Relaxed structures from a DFT study of a Si dangling bond (backed by three O) near the interface of SiO2 on the polar faces of 4H-SiC

They can include metastable forms and reference structures, such as a clean host or a free molecule. Learned potentials proposed many of the starting structures, and made any amorphous part.

A reaction's end (C91H11NO63Si120), relaxed in r2SCAN:
286
Lattice="11.0972 0 0 -0.4268 11.089 0 -0.8096 0.6209 25.9901" pbc="T T T"
C 4.04 4.618 0.505
C 4.924 1.625 0.634
C 6.159 6.859 0.578
C 3.157 7.607 0.622
C 7.958 1.033 0.725
C 1.882 2.37 0.75
C 0.966 5.29 0.713
C 8.278 9.044 0.709
C 10.852 0.11 0.759
C 10.008 3.047 0.772
C 7.031 3.876 0.76
C 9.177 6.057 0.8
C 0.175 8.284 0.794
C 5.301 9.81 0.763
C 2.313 10.543 0.753
Si 3.619 2.888 1.229
Si 5.744 5.149 1.233
Si 2.745 5.84 1.167
Si 6.591 2.169 1.33
Si 7.826 7.312 1.293
Si 4.896 8.056 1.271
Si 1.89 8.802 1.337
Si 7.026 10.318 1.267
Si 4.031 11.028 1.349
Si 1.459 0.651 1.372
Si 0.601 3.569 1.37
Si 8.729 4.311 1.379
Si -0.235 6.576 1.417
Si 9.98 9.498 1.374
Si 9.629 1.36 1.484
C 2.744 5.833 3.117
C 6.59 2.143 3.219
C 3.615 2.888 3.153
C 0.614 3.6 3.25
C 5.726 5.109 3.158
C 7.868 7.311 3.198
C 4.878 8.06 3.179
C 1.9 8.795 3.223
C 7.027 10.307 3.184
C 4.031 11.027 3.228
C 1.466 0.659 3.252
C 9.598 1.381 3.319
C 8.73 4.348 3.251
C -0.226 6.563 3.272
C 9.998 9.516 3.252
Si 6.165 0.422 3.848
Si 3.182 1.169 3.845
Si 5.308 3.386 3.817
Si 2.336 4.117 3.809
Si 7.43 5.591 3.828
Si 4.449 6.334 3.796
Si 1.491 7.062 3.839
Si 6.586 8.558 3.81
Si 3.608 9.292 3.841
Si 0.206 1.887 3.908
Si 8.292 2.626 3.876
Si 10.439 4.836 3.876
Si 9.571 7.795 3.865
Si 0.616 10.017 3.871
Si 8.721 10.744 3.886
C 6.164 0.412 5.742
C 3.18 1.165 5.749
C 5.309 3.376 5.725
C 2.338 4.118 5.723
C 7.437 5.59 5.727
C 4.45 6.336 5.709
C 1.488 7.066 5.736
C 6.585 8.558 5.718
C 3.605 9.295 5.742
C 0.196 1.89 5.784
C 8.292 2.625 5.758
C 10.438 4.843 5.758
C 9.578 7.8 5.753
C 0.618 10.023 5.766
C 8.719 10.749 5.768
Si 5.725 5.106 6.343
Si 7.859 7.321 6.346
Si 1.477 0.662 6.393
Si 9.574 1.389 6.375
Si 6.58 2.133 6.364
Si 3.61 2.887 6.372
Si 0.635 3.623 6.37
Si 8.721 4.356 6.358
Si 2.759 5.838 6.367
Si -0.223 6.572 6.358
Si 4.881 8.059 6.354
Si 1.905 8.791 6.376
Si 10.005 9.524 6.385
Si 7.01 10.27 6.38
Si 4.033 11.018 6.376
C 8.725 4.355 8.239
C 5.722 5.108 8.232
C -0.218 6.579 8.238
C 7.857 7.329 8.227
C 1.474 0.666 8.284
C 9.572 1.388 8.25
C 6.576 2.124 8.25
C 3.609 2.882 8.275
C 0.639 3.625 8.251
C 2.755 5.838 8.27
C 4.882 8.06 8.255
C 1.903 8.793 8.27
C 10.006 9.531 8.273
C 7.009 10.275 8.276
C 4.029 11.016 8.277
Si 10.033 3.104 8.843
Si 6.987 3.855 8.829
Si 9.157 6.111 8.819
Si 7.868 0.914 8.905
Si 4.878 1.648 8.928
Si 1.905 2.398 8.915
Si 4.029 4.605 8.907
Si 1.048 5.344 8.901
Si 6.159 6.828 8.878
Si 3.184 7.562 8.906
Si 0.193 8.298 8.893
Si 8.291 9.042 8.894
Si 5.304 9.78 8.911
Si 2.327 10.519 8.908
Si -0.669 11.262 8.9
C 10.045 3.094 10.707
C 6.979 3.847 10.683
C 9.156 6.118 10.671
C 7.872 0.92 10.82
C 1.902 2.407 10.825
C 4.032 4.607 10.819
C 1.045 5.341 10.815
C 6.16 6.828 10.78
C 3.187 7.566 10.817
C 0.188 8.294 10.787
C 8.29 9.043 10.793
C 5.303 9.782 10.82
C 2.321 10.522 10.799
C -0.674 11.272 10.795
C 4.874 1.648 10.862
Si 8.726 4.353 11.101
Si 1.466 0.673 11.407
Si 9.581 1.424 11.447
Si 6.6 2.162 11.445
Si 5.765 5.091 11.386
Si 2.758 5.842 11.45
Si -0.264 6.56 11.395
Si 7.875 7.298 11.386
Si 1.891 8.797 11.416
Si 10.007 9.541 11.394
Si 7.014 10.278 11.436
Si 3.595 2.899 11.494
Si 0.598 3.62 11.452
Si 4.895 8.058 11.458
Si 4.016 10.996 11.474
C 8.732 4.338 12.827
C 1.47 0.676 13.267
C 5.808 5.079 13.271
C -0.293 6.533 13.301
C 7.893 7.271 13.288
C 1.871 8.795 13.295
C 10.009 9.557 13.268
C 7.013 10.279 13.329
C 9.577 1.452 13.43
C 6.613 2.175 13.383
C 0.559 3.625 13.411
C 2.776 5.857 13.36
C 4.911 8.054 13.406
C 4.013 10.979 13.401
C 3.576 2.919 13.461
Si 7.629 5.437 13.801
Si 8.349 2.878 13.883
Si 10.188 4.792 13.854
Si 4.546 6.298 13.921
Si 1.414 7.071 13.898
Si 9.588 7.815 13.852
Si 0.611 10.044 13.888
Si 8.722 10.778 13.93
Si 6.162 0.427 13.964
Si 3.156 1.146 13.963
Si 0.218 1.873 13.993
Si 5.34 3.41 13.96
Si 2.241 4.193 14.042
Si 6.653 8.526 13.964
Si 3.55 9.216 14.031
C 8.712 4.405 15.152
H 1.255 7.145 15.345
O 9.528 7.95 15.487
O 0.664 10.212 15.539
O 6.05 0.435 15.585
O 2.95 1.028 15.597
O 5.501 3.621 15.597
O 4.781 6.165 15.556
O 6.976 8.569 15.602
O 8.725 10.526 15.566
O 0.419 1.66 15.658
O 1.995 4.476 15.665
O 3.324 8.945 15.655
Si 8.476 9.014 16.13
Si 1.523 0.547 16.223
H 8.692 4.447 16.239
Si 5.178 4.913 16.516
Si 6.203 0.76 17.142
H 10.382 1.762 17.09
Si 2.395 5.132 17.099
O 2.437 6.749 17.1
Si 3.067 8.248 17.11
O 7.431 1.793 17.32
O 3.879 4.572 17.42
O 6.272 5.285 17.647
O 4.865 1.472 17.741
O 8.735 8.973 17.702
O 4.527 8.183 17.797
O 1.214 11.508 17.828
O 6.05 10.422 17.881
O 10.002 1.556 17.956
O 2.08 9.106 18.068
O 1.496 4.587 18.33
Si 8.587 2.165 18.387
O 8.688 3.789 18.529
Si 5.562 9.075 18.638
O 8.936 6.495 18.703
Si 8.379 8.002 18.936
Si 1.467 10.329 18.937
Si 4.546 2.225 19.143
O 6.763 8.076 19.06
Si 5.874 5.041 19.235
O 2.988 2.615 19.297
O 5.491 3.487 19.416
Si 8.687 5.092 19.491
Si 1.875 3.72 19.661
H 4.815 5.932 19.704
O 0.056 10.016 19.651
O 8.144 1.463 19.779
O 4.845 9.543 20.005
O 7.204 5.267 20.142
O 0.518 3.019 20.202
O 2.501 10.674 20.163
O 4.97 1.166 20.283
O 9.024 8.603 20.277
O 9.78 4.883 20.652
Si 4.049 10.778 20.672
Si 10.078 9.703 20.819
O 2.428 4.678 20.88
Si 8.66 1.18 21.279
Si -0.527 3.619 21.302
O 9.245 11.001 21.302
O 9.512 2.489 21.727
O 1.036 6.72 21.744
H 4.714 6.885 22.041
H 5.467 8.331 22.017
H 6.344 6.952 22.116
O -0.26 9.03 22.078
O 7.343 0.943 22.211
Si 1.64 5.273 22.179
O 4.525 10.671 22.221
N 5.491 7.404 22.435
O 0.403 4.239 22.499
Si 0.162 7.638 22.759
Si 5.622 11.541 23.079
O 9.942 6.772 23.181
O 2.538 5.569 23.49
O 5.224 1.599 23.826
O 8.834 4.44 24.072
O 1.081 7.907 24.064
O 3.955 3.662 24.184
O 3.861 8.102 24.23
O 2.621 1.521 24.346
O 9.799 2.046 24.315
O 6.808 8.261 24.324
O 2.375 10.072 24.329
O 8.699 10.42 24.323
O 6.14 10.632 24.292
O -0.004 11.211 24.328
O 5.082 5.856 24.375
Si 9.601 5.849 24.462
Si 5.356 7.471 24.514
Si 3.634 5.149 24.629
Si 4.045 2.184 24.745
Si 2.406 8.519 24.771
Si 7.332 9.704 24.861
Si 1.493 11.275 24.904
Si 9.644 11.638 24.89
Si 8.806 3.114 25.038
O 7.465 2.114 25.31
O -0.079 5.636 25.267
O 8.564 6.72 25.346
H 0.994 2.998 25.644
H 6.27 4.48 25.657
H -0.654 8.864 25.689
H 4.467 10.452 25.661

A reaction's end (C91H11NO63Si120), relaxed in r2SCAN:
286
Lattice="11.0972 0 0 -0.4268 11.089 0 -0.8096 0.6209 25.9901" pbc="T T T"
C 4.06 4.631 0.5
C 4.932 1.63 0.639
C 3.17 7.623 0.618
C 7.96 1.039 0.725
C 0.972 5.3 0.72
C 6.157 6.86 0.692
C 8.275 9.024 0.691
C 2.316 10.558 0.749
C 10.85 0.109 0.752
C 1.885 2.38 0.75
C 10.013 3.049 0.774
C 7.032 3.888 0.768
C 9.183 6.065 0.807
C 0.183 8.287 0.793
C 5.303 9.813 0.774
Si 3.625 2.894 1.227
Si 2.754 5.851 1.164
Si 6.596 2.173 1.339
Si 5.738 5.127 1.287
Si 7.853 7.319 1.344
Si 4.877 8.083 1.325
Si 1.895 8.816 1.334
Si 7.033 10.319 1.261
Si 1.458 0.659 1.37
Si 0.605 3.577 1.373
Si 8.737 4.315 1.381
Si -0.225 6.583 1.427
Si 9.982 9.497 1.367
Si 4.033 11.039 1.354
Si 9.633 1.363 1.484
C 2.752 5.842 3.118
C 6.595 2.15 3.227
C 3.62 2.896 3.155
C 5.729 5.11 3.187
C 7.876 7.318 3.226
C 4.879 8.07 3.209
C 1.906 8.803 3.223
C 10 9.519 3.249
C 7.035 10.31 3.182
C 4.035 11.034 3.233
C 1.469 0.667 3.251
C 9.602 1.386 3.32
C 0.619 3.608 3.253
C 8.736 4.355 3.254
C -0.221 6.57 3.281
Si 3.185 1.177 3.849
Si 5.31 3.385 3.835
Si 2.341 4.124 3.814
Si 7.439 5.593 3.847
Si 4.449 6.339 3.817
Si 1.498 7.071 3.844
Si 6.592 8.57 3.829
Si 6.172 0.427 3.853
Si 0.211 1.894 3.912
Si 8.299 2.631 3.882
Si 10.446 4.842 3.884
Si 9.582 7.803 3.881
Si 3.607 9.305 3.858
Si 0.619 10.025 3.872
Si 8.727 10.75 3.89
C 6.172 0.417 5.747
C 5.315 3.38 5.737
C 2.345 4.125 5.727
C 7.444 5.595 5.74
C 4.456 6.343 5.722
C 1.495 7.073 5.741
C 6.592 8.565 5.73
C 3.186 1.172 5.753
C 0.202 1.897 5.787
C 8.299 2.631 5.763
C 10.445 4.849 5.763
C 9.586 7.807 5.764
C 3.609 9.303 5.753
C 0.623 10.029 5.767
C 8.726 10.755 5.771
Si 1.483 0.669 6.398
Si 9.58 1.395 6.382
Si 6.588 2.138 6.373
Si 3.615 2.893 6.382
Si 0.642 3.628 6.377
Si 8.729 4.361 6.369
Si 5.731 5.111 6.357
Si 2.764 5.844 6.378
Si -0.214 6.578 6.367
Si 7.866 7.327 6.359
Si 4.886 8.067 6.367
Si 1.909 8.798 6.385
Si 10.012 9.532 6.394
Si 7.017 10.278 6.391
Si 4.039 11.026 6.386
C 8.733 4.36 8.246
C 5.729 5.114 8.242
C -0.21 6.584 8.244
C 7.865 7.334 8.236
C 1.482 0.673 8.288
C 9.58 1.394 8.255
C 6.584 2.13 8.257
C 3.616 2.888 8.282
C 0.647 3.631 8.256
C 2.762 5.844 8.277
C 4.889 8.066 8.263
C 1.91 8.799 8.276
C 10.014 9.538 8.278
C 7.017 10.282 8.283
C 4.038 11.023 8.283
Si 6.995 3.861 8.839
Si 9.165 6.117 8.828
Si 7.877 0.921 8.915
Si 4.886 1.655 8.939
Si 1.913 2.404 8.924
Si 10.042 3.11 8.851
Si 4.037 4.611 8.919
Si 1.056 5.349 8.911
Si 6.167 6.834 8.89
Si 3.192 7.568 8.916
Si 0.2 8.303 8.9
Si 8.299 9.049 8.903
Si 5.312 9.786 8.921
Si 2.334 10.526 8.914
Si -0.661 11.269 8.907
C 10.054 3.1 10.712
C 6.988 3.852 10.691
C 9.165 6.123 10.678
C 7.881 0.926 10.827
C 1.912 2.413 10.832
C 4.041 4.613 10.828
C 1.056 5.347 10.822
C 6.17 6.833 10.788
C 3.196 7.571 10.824
C 0.196 8.299 10.79
C 8.299 9.049 10.799
C 5.313 9.786 10.827
C 2.33 10.528 10.803
C -0.664 11.278 10.799
C 4.883 1.655 10.869
Si 8.735 4.359 11.109
Si 1.476 0.679 11.413
Si 5.774 5.096 11.398
Si -0.254 6.565 11.403
Si 7.885 7.303 11.395
Si 1.898 8.802 11.42
Si 10.017 9.547 11.399
Si 7.023 10.283 11.445
Si 9.591 1.43 11.455
Si 6.609 2.168 11.456
Si 3.605 2.906 11.507
Si 0.607 3.626 11.461
Si 2.768 5.848 11.463
Si 4.905 8.062 11.471
Si 4.025 11.002 11.481
C 8.743 4.344 12.833
C 1.482 0.681 13.271
C 5.82 5.085 13.28
C -0.281 6.538 13.306
C 7.904 7.276 13.294
C 1.879 8.8 13.293
C 10.019 9.564 13.269
C 7.024 10.285 13.334
C 9.589 1.458 13.434
C 6.624 2.18 13.39
C 0.569 3.63 13.415
C 2.788 5.863 13.372
C 4.923 8.057 13.417
C 4.023 10.984 13.403
C 3.588 2.926 13.475
Si 7.64 5.443 13.81
Si 8.36 2.884 13.891
Si 10.199 4.798 13.861
Si 4.56 6.3 13.944
Si 1.424 7.078 13.907
Si 9.601 7.82 13.856
Si 0.621 10.049 13.89
Si 8.734 10.785 13.933
Si 6.172 0.432 13.97
Si 3.169 1.151 13.968
Si 0.231 1.878 13.999
Si 5.356 3.418 13.979
Si 6.667 8.533 13.976
Si 3.556 9.219 14.032
Si 2.247 4.2 14.055
C 8.724 4.413 15.158
H 1.263 7.156 15.355
O 9.547 7.958 15.487
O 0.672 10.215 15.538
O 6.055 0.438 15.588
O 2.967 1.026 15.601
O 5.539 3.631 15.61
O 4.8 6.157 15.574
O 7 8.579 15.609
O 3.302 8.941 15.642
O 8.744 10.537 15.567
O 0.438 1.663 15.662
O 1.975 4.489 15.67
Si 8.501 9.026 16.137
Si 1.54 0.545 16.226
H 8.704 4.452 16.243
Si 5.193 4.908 16.552
Si 6.235 0.774 17.144
H 10.409 1.716 17.09
Si 2.405 5.124 17.11
O 2.472 6.74 17.111
Si 3.092 8.245 17.108
O 7.46 1.816 17.291
O 3.872 4.523 17.4
O 6.26 5.283 17.699
O 4.576 8.244 17.723
O 8.782 8.986 17.703
O 4.9 1.48 17.751
O 1.237 11.501 17.827
O 10.018 1.494 17.947
O 6.121 10.447 17.882
O 2.097 9.092 18.068
O 1.501 4.571 18.34
Si 8.622 2.158 18.363
O 8.782 3.778 18.475
Si 5.606 9.09 18.609
O 8.989 6.497 18.661
Si 8.416 7.996 18.923
Si 1.489 10.318 18.936
O 6.802 8.08 19.024
Si 4.564 2.226 19.155
O 2.991 2.586 19.296
Si 5.896 5.06 19.314
O 5.465 3.509 19.441
Si 8.753 5.083 19.436
O 0.074 10.017 19.645
Si 1.863 3.671 19.654
O 8.149 1.474 19.757
N 4.75 6.092 19.97
O 4.872 9.545 19.967
O 7.297 5.227 20.11
O 0.519 2.957 20.204
O 2.52 10.658 20.161
O 4.982 1.158 20.288
H 3.893 5.72 20.345
O 9.061 8.582 20.271
H 5.049 6.922 20.452
O 9.848 4.874 20.603
Si 4.072 10.757 20.658
Si -1.002 9.699 20.807
O 2.393 4.624 20.896
Si 8.653 1.169 21.258
Si -0.528 3.592 21.285
O 9.25 10.996 21.284
O 9.49 2.486 21.72
O 1.045 6.691 21.759
O -0.227 9.036 22.07
O 7.342 0.91 22.192
Si 1.617 5.234 22.195
O 4.522 10.648 22.213
H 6.719 4.04 22.287
O 0.38 4.204 22.506
H 6.179 3.685 22.652
Si 0.191 7.646 22.753
Si 5.618 11.511 23.057
O 9.962 6.806 23.199
O 2.516 5.495 23.514
O 5.206 1.555 23.82
O 1.144 7.921 24.04
O 8.841 4.465 24.095
O 4.112 3.696 24.222
O 9.761 2.031 24.307
O 5.069 5.991 24.304
O 3.936 8.186 24.259
O 6.675 8.243 24.27
O 2.388 10.12 24.327
O 8.707 10.373 24.323
O 6.159 10.65 24.301
O -0.003 11.236 24.324
O 2.613 1.587 24.362
Si 9.592 5.883 24.467
Si 3.674 5.171 24.608
Si 4.071 2.198 24.746
Si 5.318 7.512 24.815
Si 2.442 8.564 24.76
Si 7.316 9.667 24.828
Si 1.496 11.32 24.897
Si 9.63 11.625 24.878
Si 8.796 3.124 25.035
O 7.441 2.144 25.315
O -0.09 5.671 25.278
O 8.549 6.769 25.348
H 0.994 3.012 25.645
H 6.254 4.496 25.663
H -0.646 8.86 25.688
H 4.46 10.445 25.671

A reaction's end (C91H11NO63Si120), relaxed in HSE06:
286
Lattice="11.0972 0 0 -0.4268 11.089 0 -0.8096 0.6209 25.9901" pbc="T T T"
C 4.051 4.631 0.522
C 3.159 7.624 0.646
C 7.958 1.048 0.743
C 4.931 1.631 0.658
C 0.963 5.3 0.734
C 6.149 6.862 0.731
C 8.267 9.034 0.718
C 10.846 0.114 0.78
C 1.882 2.381 0.773
C 10.008 3.052 0.802
C 7.026 3.89 0.793
C 9.179 6.068 0.816
C 0.176 8.291 0.817
C 5.3 9.816 0.793
C 2.312 10.561 0.772
Si 3.622 2.894 1.246
Si 2.743 5.851 1.186
Si 5.729 5.127 1.311
Si 4.868 8.087 1.349
Si 7.028 10.328 1.284
Si 1.454 0.662 1.393
Si 6.591 2.175 1.364
Si 0.601 3.579 1.397
Si 8.732 4.32 1.402
Si -0.232 6.585 1.447
Si 7.85 7.323 1.364
Si 1.887 8.82 1.358
Si 9.976 9.501 1.39
Si 4.029 11.042 1.373
Si 9.628 1.366 1.509
C 2.745 5.843 3.133
C 6.589 2.151 3.246
C 3.616 2.897 3.17
C 5.722 5.111 3.206
C 7.872 7.32 3.243
C 4.871 8.074 3.228
C 1.899 8.806 3.242
C 7.029 10.314 3.2
C 4.03 11.036 3.249
C 1.464 0.668 3.27
C 9.597 1.388 3.341
C 0.614 3.609 3.272
C 8.731 4.358 3.271
C -0.226 6.572 3.297
C 9.995 9.522 3.268
Si 2.337 4.125 3.827
Si 4.442 6.341 3.83
Si 6.587 8.573 3.841
Si 6.166 0.429 3.868
Si 3.18 1.179 3.863
Si 0.206 1.896 3.927
Si 8.293 2.633 3.896
Si 5.304 3.386 3.85
Si 10.441 4.844 3.897
Si 7.433 5.595 3.86
Si 1.492 7.072 3.857
Si 9.577 7.805 3.895
Si 3.601 9.308 3.872
Si 0.613 10.027 3.887
Si 8.721 10.751 3.905
C 5.308 3.381 5.746
C 2.34 4.126 5.735
C 7.438 5.597 5.748
C 4.449 6.344 5.73
C 1.49 7.074 5.749
C 6.585 8.567 5.737
C 6.165 0.417 5.756
C 3.18 1.174 5.762
C 0.197 1.898 5.798
C 8.292 2.633 5.773
C 10.439 4.85 5.772
C 9.581 7.808 5.773
C 3.602 9.305 5.763
C 0.617 10.03 5.778
C 8.719 10.755 5.782
Si 1.478 0.669 6.404
Si 9.575 1.396 6.386
Si 6.581 2.138 6.378
Si 3.608 2.893 6.387
Si 0.637 3.63 6.381
Si 8.724 4.362 6.373
Si 5.725 5.112 6.36
Si 2.758 5.845 6.383
Si -0.219 6.579 6.371
Si 7.86 7.329 6.362
Si 4.88 8.068 6.371
Si 1.903 8.799 6.39
Si 10.006 9.533 6.4
Si 7.011 10.278 6.397
Si 4.032 11.027 6.391
C 8.728 4.36 8.247
C 5.722 5.115 8.24
C -0.215 6.585 8.244
C 7.858 7.336 8.235
C 1.476 0.673 8.291
C 9.574 1.393 8.255
C 6.577 2.128 8.257
C 3.61 2.888 8.282
C 0.642 3.631 8.256
C 2.756 5.844 8.277
C 4.883 8.067 8.262
C 1.904 8.8 8.278
C 10.008 9.538 8.281
C 7.011 10.283 8.284
C 4.031 11.024 8.284
Si 10.037 3.108 8.846
Si 6.988 3.861 8.83
Si 9.16 6.119 8.821
Si 7.871 0.92 8.912
Si 4.879 1.655 8.936
Si 1.906 2.404 8.922
Si 4.03 4.611 8.914
Si 1.049 5.349 8.908
Si 6.16 6.835 8.884
Si 3.185 7.569 8.913
Si 0.195 8.304 8.899
Si 8.293 9.049 8.901
Si 5.305 9.787 8.918
Si 2.328 10.526 8.913
Si -0.667 11.269 8.906
C 10.05 3.096 10.704
C 6.981 3.851 10.676
C 9.16 6.125 10.666
C 7.876 0.925 10.818
C 1.904 2.413 10.824
C 4.035 4.612 10.816
C 1.048 5.345 10.814
C 6.162 6.834 10.777
C 3.19 7.571 10.815
C 0.191 8.298 10.786
C 8.292 9.049 10.792
C 5.306 9.788 10.819
C 2.324 10.527 10.798
C -0.671 11.278 10.794
C 4.876 1.654 10.86
Si 8.73 4.357 11.084
Si 1.468 0.679 11.403
Si 9.584 1.429 11.449
Si 6.603 2.168 11.439
Si 5.769 5.096 11.378
Si 2.761 5.846 11.446
Si -0.261 6.564 11.392
Si 7.879 7.302 11.38
Si 1.894 8.802 11.413
Si 10.01 9.546 11.39
Si 7.017 10.283 11.434
Si 3.597 2.904 11.492
Si 0.6 3.624 11.453
Si 4.898 8.064 11.456
Si 4.018 11.002 11.473
C 8.737 4.341 12.806
C 1.472 0.681 13.258
C 5.815 5.083 13.253
C 2.781 5.862 13.347
C -0.288 6.534 13.29
C 7.898 7.271 13.273
C 1.875 8.799 13.286
C 10.013 9.561 13.256
C 7.016 10.284 13.321
C 9.579 1.456 13.422
C 6.619 2.182 13.362
C 3.577 2.924 13.449
C 0.56 3.629 13.403
C 4.917 8.059 13.393
C 4.016 10.984 13.392
Si 10.19 4.794 13.837
Si 7.635 5.438 13.781
Si 9.593 7.816 13.835
Si 6.165 0.438 13.95
Si 8.352 2.885 13.863
Si 5.345 3.415 13.939
Si 4.553 6.301 13.903
Si 1.419 7.074 13.887
Si 0.615 10.049 13.877
Si 8.726 10.778 13.921
Si 3.157 1.151 13.954
Si 0.221 1.876 13.987
Si 2.244 4.201 14.033
Si 6.662 8.528 13.95
Si 3.554 9.22 14.023
C 8.714 4.408 15.122
H 1.26 7.144 15.334
O 4.798 6.165 15.527
O 9.538 7.946 15.464
O 0.668 10.218 15.52
O 6.048 0.484 15.563
O 2.948 1.034 15.584
O 0.423 1.659 15.646
O 5.505 3.62 15.567
O 1.991 4.494 15.648
O 6.993 8.559 15.579
O 3.329 8.952 15.64
O 8.732 10.515 15.55
Si 8.487 9.005 16.114
Si 1.526 0.547 16.211
H 8.694 4.449 16.207
Si 5.191 4.913 16.484
Si 6.231 0.751 17.129
H 10.384 1.761 17.08
Si 2.411 5.149 17.079
O 2.463 6.762 17.068
Si 3.083 8.261 17.102
O 7.433 1.805 17.32
O 3.889 4.574 17.375
O 6.298 5.271 17.595
O 8.763 8.942 17.679
O 4.885 1.379 17.788
O 4.54 8.223 17.784
O 6.151 10.392 17.776
O 1.218 11.495 17.811
O 9.999 1.54 17.937
O 2.076 9.101 18.049
O 1.514 4.622 18.316
Si 8.597 2.165 18.381
O 8.721 3.784 18.511
Si 5.605 9.106 18.594
O 8.949 6.483 18.706
Si 8.397 7.992 18.925
Si 1.48 10.321 18.927
O 6.784 8.091 19.038
Si 4.545 2.22 19.138
O 2.989 2.636 19.234
Si 5.871 5.025 19.181
O 5.522 3.46 19.334
Si 8.683 5.079 19.482
Si 1.885 3.734 19.633
H 4.79 5.891 19.616
O 0.077 10.022 19.658
O 8.167 1.462 19.775
O 4.926 9.696 19.913
O 7.195 5.242 20.097
O 2.52 10.661 20.144
O 0.522 3.035 20.161
O 9.054 8.595 20.255
O 4.9 1.243 20.365
O 9.759 4.857 20.659
Si 4.06 10.809 20.66
Si -1.001 9.689 20.813
O 2.441 4.654 20.871
H 5.727 7.538 21.063
Si 8.677 1.165 21.273
Si -0.513 3.607 21.281
O 9.246 10.975 21.304
N 4.896 7.286 21.578
O 9.554 2.456 21.724
O 1.054 6.696 21.767
O -0.241 9.012 22.073
O 7.354 0.939 22.204
Si 1.667 5.249 22.169
H 5.154 6.522 22.185
H 4.662 8.077 22.16
O 4.537 10.656 22.206
O 0.421 4.22 22.474
Si 0.197 7.632 22.766
Si 5.628 11.525 23.057
O 9.973 6.792 23.226
O 2.534 5.487 23.518
O 5.213 1.558 23.83
O 8.829 4.463 24.128
O 1.146 7.918 24.053
O 4.128 3.699 24.249
O 9.746 2.031 24.338
O 3.932 8.194 24.32
O 6.671 8.246 24.328
O 6.167 10.651 24.292
O 2.624 1.584 24.385
O 5.066 5.993 24.359
O 2.373 10.117 24.354
O 8.709 10.376 24.363
O -0.005 11.256 24.353
Si 9.591 5.877 24.493
Si 3.667 5.166 24.632
Si 4.081 2.199 24.761
Si 2.428 8.566 24.791
Si 5.313 7.517 24.866
Si 7.311 9.678 24.856
Si 1.494 11.326 24.922
Si 9.627 11.631 24.909
Si 8.79 3.123 25.069
O -0.099 5.667 25.313
O 7.437 2.148 25.357
O 8.554 6.762 25.375
H 0.991 3.01 25.669
H 6.245 4.498 25.69
H -0.652 8.868 25.713
H 4.461 10.447 25.691
